Relaxed structures: Fm-3m PbSe(100) on Fm-3m BaS(100)

1 cell of PbSe(100) on 1 of BaS(100), with [01-1] along [011]; the film is strained by +4.0% and +4.0% in the plane and −1.1% along its normal. The learned potential PET-MAD placed the film on the substrate, for up to three pairs of terminations. DFT then relaxed up to 6 Å on each side of the interface, with the rest of the substrate held and the rest of the film rigid, and the same atoms of each slab alone.

The interface (6 Ba, 8 Pb, 6 S and 8 Se atoms), relaxed in r2SCAN+rVV10:
28
Lattice="4.517 0 0 0 4.517 0 0 0 53.76" pbc="T T F"
S 0.002 0.002 6.692
Ba 2.262 2.259 6.686
Ba 0.004 0.004 9.826
S 2.26 2.264 9.818
S 0 0 13.035
Ba 2.259 2.259 13.035
Ba 0 0 16.229
S 2.259 2.259 16.229
Ba 2.265 2.253 19.429
S 0.007 4.511 19.416
S 2.268 2.249 22.621
Ba 0.012 4.504 22.617
Pb 2.271 2.258 25.728
Se 0.168 4.34 25.8
Pb 0.085 0.013 28.815
Se 2.384 2.103 28.77
Pb 2.372 2.174 31.859
Se 0.114 4.433 31.859
Se 2.372 2.174 34.899
Pb 0.114 4.433 34.899
Pb 2.372 2.174 37.939
Se 0.114 4.433 37.939
Se 2.372 2.174 40.98
Pb 0.114 4.433 40.98
Pb 2.366 2.163 44.201
Se 0.091 4.349 44.203
Pb 0.132 0.054 47.04
Se 2.347 1.998 47.059

The slab of Fm-3m BaS(100) alone (6 Ba and 6 S atoms), relaxed in r2SCAN+rVV10:
12
Lattice="4.517 0 0 0 4.517 0 0 0 30.24" pbc="T T F"
S 0.002 0.002 7.178
Ba 2.262 2.259 7.172
Ba 0.004 0.004 10.312
S 2.26 2.264 10.304
S 0 0 13.52
Ba 2.259 2.259 13.52
Ba 0 0 16.714
S 2.259 2.259 16.714
Ba 2.26 2.255 19.924
S 4.516 4.516 19.93
S 2.263 2.255 23.058
Ba 0.002 4.509 23.068

The strained slab of Fm-3m PbSe(100) alone (8 Pb and 8 Se atoms), relaxed in r2SCAN+rVV10:
16
Lattice="4.517 0 0 0 4.517 0 0 0 34.56" pbc="T T F"
Pb 2.222 2.179 6.707
Se 0.286 4.428 6.66
Pb 0.087 4.441 9.537
Se 2.48 2.175 9.551
Pb 2.371 2.19 12.724
Se 0.113 4.449 12.724
Se 2.371 2.19 15.764
Pb 0.113 4.449 15.764
Pb 2.371 2.19 18.804
Se 0.113 4.449 18.804
Se 2.371 2.19 21.845
Pb 0.113 4.449 21.845
Pb 2.365 2.179 25.066
Se 0.09 4.365 25.068
Pb 0.131 0.07 27.905
Se 2.347 2.015 27.925
